Relaxed structures from a DFT study of gaseous TaMe5; name: pentamethyltantalum

They can include metastable forms and fragments. An ion may have rearranged or come apart. Learned potentials proposed many of the starting structures.

The neutral form of TaMe5 (5 C, 15 H and 1 Ta atoms, singlet), relaxed in ωB97X-D3(BJ):
21
pbc="F F F"
Ta -0.213 -0.054 -0.056
C -0.132 1.177 1.735
H -0.657 2.134 1.571
H 0.892 1.405 2.071
H -0.644 0.647 2.558
C -2.224 -0.603 -0.555
H -2.242 -1.505 -1.194
H -2.738 0.208 -1.103
H -2.813 -0.822 0.355
C 0.393 1.81 -0.998
H 0.394 1.708 -2.097
H -0.334 2.598 -0.731
H 1.392 2.157 -0.688
C 1.229 -0.879 -1.459
H 2.261 -0.531 -1.292
H 1.23 -1.982 -1.424
H 0.935 -0.573 -2.48
C 0.703 -1.512 1.272
H 0.178 -1.548 2.242
H 0.62 -2.511 0.805
H 1.771 -1.326 1.47

The cation of TaMe5 (5 C, 15 H and 1 Ta atoms, charge +1, doublet), relaxed in ωB97X-D3(BJ):
21
pbc="F F F"
Ta 0.35 -0.08 -0.577
C -1.746 0.226 2.066
H -0.687 0.364 2.327
H -2.162 -0.592 2.67
H -2.293 1.157 2.265
C -1.467 -0.479 -1.49
H -1.894 -1.491 -1.583
H -2.113 0.296 -1.932
H -1.884 -0.034 1
C 0.519 1.887 0.103
H 1.175 2.453 -0.584
H -0.481 2.362 0.099
H 0.936 1.95 1.123
C 1.738 -0.226 -2.13
H 2.755 -0.029 -1.742
H 1.722 -1.237 -2.575
H 1.516 0.511 -2.923
C 0.926 -1.548 0.791
H 0.059 -2.195 1.023
H 1.718 -2.175 0.338
H 1.311 -1.12 1.734

The anion of TaMe5 (5 C, 15 H and 1 Ta atoms, charge -1, doublet), relaxed in ωB97X-D3(BJ):
21
pbc="F F F"
Ta -0.16 -0.049 -0.025
C -0.258 1.265 1.813
H -0.652 2.295 1.692
H 0.738 1.354 2.294
H -0.906 0.742 2.552
C -2.241 -0.605 -0.454
H -2.296 -1.593 -0.951
H -2.721 0.137 -1.119
H -2.837 -0.661 0.479
C 0.589 1.84 -0.935
H 1.382 1.768 -1.702
H -0.352 2.099 -1.478
H 0.81 2.69 -0.263
C 1.043 -0.943 -1.72
H 2.122 -0.986 -1.465
H 0.716 -2 -1.833
H 0.966 -0.46 -2.716
C 0.835 -1.543 1.28
H 0.415 -1.64 2.302
H 0.94 -2.558 0.846
H 1.866 -1.151 1.403
